Relaxed structures from a DFT study of the reaction Si2H6(g) → SiH3* + SiH3* (dissociative adsorption; SiH3 goes to the As atom and SiH3 to the Si atom) at the two atoms of one dimer (bare Si and bare As) on otherwise H-covered Si(001)-2×1

They can include metastable forms and reference structures, such as a clean host or a free molecule. Learned potentials proposed many of the starting structures, and made any amorphous part.

A slab (AsH52Si113, net moment 1 μB), relaxed in r2SCAN+rVV10 with the first 64 atoms held:
166
Lattice="15.3748 0 0 0 15.3748 0 0 0 27.5" pbc="T T F"
H 1.922 0.789 6
H 5.766 0.789 6
H 9.609 0.789 6
H 13.453 0.789 6
H 1.922 3.055 6
H 5.766 3.055 6
H 9.609 3.055 6
H 13.453 3.055 6
H 1.922 4.633 6
H 5.766 4.633 6
H 9.609 4.633 6
H 13.453 4.633 6
H 1.922 6.899 6
H 5.766 6.899 6
H 9.609 6.899 6
H 13.453 6.899 6
H 1.922 8.476 6
H 5.766 8.476 6
H 9.609 8.476 6
H 13.453 8.476 6
H 1.922 10.742 6
H 5.766 10.742 6
H 9.609 10.742 6
H 13.453 10.742 6
H 1.922 12.32 6
H 5.766 12.32 6
H 9.609 12.32 6
H 13.453 12.32 6
H 1.922 14.586 6
H 5.766 14.586 6
H 9.609 14.586 6
H 13.453 14.586 6
Si 1.922 1.922 6.968
Si 5.766 1.922 6.968
Si 9.609 1.922 6.968
Si 13.453 1.922 6.968
Si 1.922 5.766 6.968
Si 5.766 5.766 6.968
Si 9.609 5.766 6.968
Si 13.453 5.766 6.968
Si 1.922 9.609 6.968
Si 5.766 9.609 6.968
Si 9.609 9.609 6.968
Si 13.453 9.609 6.968
Si 1.922 13.453 6.968
Si 5.766 13.453 6.968
Si 9.609 13.453 6.968
Si 13.453 13.453 6.968
Si 0 1.922 8.327
Si 3.844 1.922 8.327
Si 7.687 1.922 8.327
Si 11.531 1.922 8.327
Si 0 5.766 8.327
Si 3.844 5.766 8.327
Si 7.687 5.766 8.327
Si 11.531 5.766 8.327
Si 0 9.609 8.327
Si 3.844 9.609 8.327
Si 7.687 9.609 8.327
Si 11.531 9.609 8.327
Si 0 13.453 8.327
Si 3.844 13.453 8.327
Si 7.687 13.453 8.327
Si 11.531 13.453 8.327
Si 3.878 0 9.685
Si 7.656 0 9.685
Si 11.566 -0.001 9.683
Si 15.344 0 9.684
Si 3.877 3.845 9.686
Si 7.653 3.843 9.684
Si 11.567 3.843 9.681
Si 15.341 3.846 9.687
Si 3.876 7.687 9.686
Si 7.649 7.687 9.68
Si 11.562 7.687 9.683
Si 15.343 7.687 9.683
Si 3.877 11.531 9.685
Si 7.653 11.532 9.683
Si 11.566 11.532 9.682
Si 15.339 11.53 9.686
Si 9.601 7.686 10.949
Si 1.924 0.001 10.959
Si 1.922 3.846 10.961
Si 9.612 3.836 10.951
Si 1.921 7.687 10.96
Si 1.921 11.532 10.958
Si 9.611 11.538 10.951
Si 9.613 15.372 10.958
Si 5.767 0 11.128
Si 13.454 -0.001 11.124
Si 5.767 3.846 11.131
Si 13.449 3.848 11.131
Si 5.766 7.686 11.128
Si 13.455 7.688 11.121
Si 5.767 11.53 11.129
Si 13.448 11.528 11.13
Si 1.924 1.923 12.275
Si 9.616 1.919 12.271
Si 1.923 5.767 12.28
Si 9.605 5.763 12.257
Si 1.918 9.61 12.274
Si 9.603 9.61 12.255
Si 1.923 13.454 12.274
Si 9.613 13.452 12.275
Si 5.767 1.922 12.53
Si 13.455 1.922 12.525
Si 5.766 5.769 12.537
Si 13.446 5.777 12.534
Si 5.766 9.604 12.531
Si 13.445 9.6 12.532
Si 5.768 13.452 12.531
Si 13.454 13.452 12.527
Si 11.396 9.569 13.748
Si 0.11 1.922 13.766
Si 3.736 1.924 13.772
Si 7.804 1.917 13.761
Si 11.427 1.93 13.767
Si 0.105 5.769 13.77
Si 3.735 5.769 13.781
Si 7.808 5.752 13.766
Si 11.397 5.808 13.752
Si 0.104 9.609 13.769
Si 3.731 9.61 13.768
Si 7.805 9.617 13.761
Si 11.425 13.443 13.769
Si 0.11 13.454 13.767
Si 3.735 13.454 13.769
Si 7.802 13.451 13.77
Si 8.504 7.686 14.897
Si 0.717 0.001 14.987
Si 3.126 0.001 14.989
Si 8.411 0 14.986
Si 10.819 0 14.986
Si 0.712 3.844 14.987
Si 3.12 3.845 14.993
Si 8.424 3.832 14.981
Si 10.83 3.867 14.98
Si 0.712 7.69 14.99
Si 3.118 7.694 14.992
Si 0.715 11.532 14.987
Si 3.124 11.532 14.987
Si 8.417 11.531 14.99
Si 10.825 11.505 14.981
As 10.932 7.691 15.193
H 5.868 5.939 16.296
H 0.181 0.001 16.38
H 3.66 0 16.383
H 7.875 0.005 16.38
H 11.353 0.002 16.381
H 0.177 3.841 16.381
H 3.644 3.84 16.391
H 7.889 3.809 16.374
H 11.365 3.868 16.374
H 0.177 7.69 16.383
H 3.64 7.71 16.389
H 0.18 11.533 16.381
H 3.658 11.531 16.381
H 7.878 11.523 16.383
H 11.364 11.499 16.373
H 9.3 5.899 17.596
Si 6.102 5.781 17.757
H 5.939 4.346 18.104
H 8.336 8.002 18.306
Si 8.224 6.525 18.407
H 5.06 6.556 18.481
H 8.429 6.135 19.829

A slab (AsH52Si113, net moment 1 μB), relaxed in r2SCAN+rVV10 with the first 64 atoms held:
166
Lattice="15.3748 0 0 0 15.3748 0 0 0 27.5" pbc="T T F"
H 1.922 0.789 6
H 5.766 0.789 6
H 9.609 0.789 6
H 13.453 0.789 6
H 1.922 3.055 6
H 5.766 3.055 6
H 9.609 3.055 6
H 13.453 3.055 6
H 1.922 4.633 6
H 5.766 4.633 6
H 9.609 4.633 6
H 13.453 4.633 6
H 1.922 6.899 6
H 5.766 6.899 6
H 9.609 6.899 6
H 13.453 6.899 6
H 1.922 8.476 6
H 5.766 8.476 6
H 9.609 8.476 6
H 13.453 8.476 6
H 1.922 10.742 6
H 5.766 10.742 6
H 9.609 10.742 6
H 13.453 10.742 6
H 1.922 12.32 6
H 5.766 12.32 6
H 9.609 12.32 6
H 13.453 12.32 6
H 1.922 14.586 6
H 5.766 14.586 6
H 9.609 14.586 6
H 13.453 14.586 6
Si 1.922 1.922 6.968
Si 5.766 1.922 6.968
Si 9.609 1.922 6.968
Si 13.453 1.922 6.968
Si 1.922 5.766 6.968
Si 5.766 5.766 6.968
Si 9.609 5.766 6.968
Si 13.453 5.766 6.968
Si 1.922 9.609 6.968
Si 5.766 9.609 6.968
Si 9.609 9.609 6.968
Si 13.453 9.609 6.968
Si 1.922 13.453 6.968
Si 5.766 13.453 6.968
Si 9.609 13.453 6.968
Si 13.453 13.453 6.968
Si 0 1.922 8.327
Si 3.844 1.922 8.327
Si 7.687 1.922 8.327
Si 11.531 1.922 8.327
Si 0 5.766 8.327
Si 3.844 5.766 8.327
Si 7.687 5.766 8.327
Si 11.531 5.766 8.327
Si 0 9.609 8.327
Si 3.844 9.609 8.327
Si 7.687 9.609 8.327
Si 11.531 9.609 8.327
Si 0 13.453 8.327
Si 3.844 13.453 8.327
Si 7.687 13.453 8.327
Si 11.531 13.453 8.327
Si 3.877 0 9.684
Si 7.657 0 9.685
Si 11.566 0 9.683
Si 15.343 0 9.684
Si 3.877 3.844 9.685
Si 7.653 3.843 9.683
Si 11.567 3.843 9.682
Si 15.34 3.845 9.687
Si 3.875 7.687 9.685
Si 7.65 7.688 9.68
Si 11.562 7.687 9.685
Si 15.342 7.687 9.683
Si 3.877 11.53 9.685
Si 7.653 11.532 9.683
Si 11.567 11.531 9.682
Si 15.34 11.53 9.687
Si 1.923 0 10.958
Si 9.613 0 10.957
Si 1.921 3.845 10.959
Si 9.611 3.836 10.95
Si 1.921 7.687 10.96
Si 9.601 7.688 10.952
Si 1.921 11.53 10.959
Si 9.611 11.538 10.951
Si 5.767 0 11.125
Si 13.454 0 11.126
Si 5.767 3.844 11.128
Si 13.449 3.848 11.132
Si 5.766 7.688 11.126
Si 13.454 7.687 11.124
Si 5.767 11.53 11.129
Si 13.449 11.527 11.132
Si 1.923 1.922 12.274
Si 9.614 1.921 12.272
Si 1.92 5.766 12.276
Si 9.604 5.763 12.258
Si 1.92 9.609 12.277
Si 9.603 9.612 12.26
Si 1.923 13.453 12.274
Si 9.614 13.454 12.271
Si 5.768 1.922 12.528
Si 13.453 1.923 12.528
Si 5.767 5.769 12.53
Si 13.447 5.775 12.536
Si 5.767 9.605 12.531
Si 13.446 9.6 12.537
Si 5.768 13.453 12.528
Si 13.453 13.452 12.528
Si 0.11 1.922 13.767
Si 3.736 1.922 13.768
Si 7.802 1.921 13.764
Si 11.424 1.932 13.769
Si 0.107 5.768 13.773
Si 3.734 5.767 13.77
Si 7.805 5.752 13.765
Si 11.396 5.802 13.752
Si 0.107 9.607 13.773
Si 3.734 9.608 13.77
Si 7.803 9.622 13.769
Si 11.395 9.572 13.755
Si 11.423 13.443 13.769
Si 0.11 13.452 13.767
Si 3.736 13.453 13.768
Si 7.802 13.454 13.762
Si 8.499 7.686 14.899
Si 0.718 0 14.987
Si 3.127 0 14.987
Si 8.408 0 14.983
Si 10.817 0 14.986
Si 0.717 3.843 14.988
Si 3.126 3.843 14.988
Si 8.412 3.835 14.991
Si 10.822 3.866 14.987
Si 0.719 7.687 14.995
Si 3.128 7.687 14.992
Si 0.718 11.531 14.989
Si 3.127 11.531 14.988
Si 8.411 11.541 14.992
Si 10.82 11.509 14.987
As 10.933 7.685 15.188
H 0.183 0 16.381
H 3.662 0 16.381
H 11.349 0 16.38
H 0.184 3.841 16.383
H 3.662 3.844 16.381
H 7.861 3.826 16.377
H 11.365 3.866 16.377
H 0.182 7.686 16.387
H 3.67 7.687 16.383
H 0.184 11.533 16.383
H 3.662 11.531 16.382
H 11.362 11.512 16.378
H 7.858 11.557 16.377
H 7.871 15.373 16.376
H 9.312 5.815 17.398
H 9.44 9.583 17.423
H 7.246 8.789 18.055
Si 8.684 8.791 18.428
Si 9.527 6.619 18.628
H 10.982 6.657 18.923
H 8.821 9.475 19.743
H 8.834 5.932 19.751
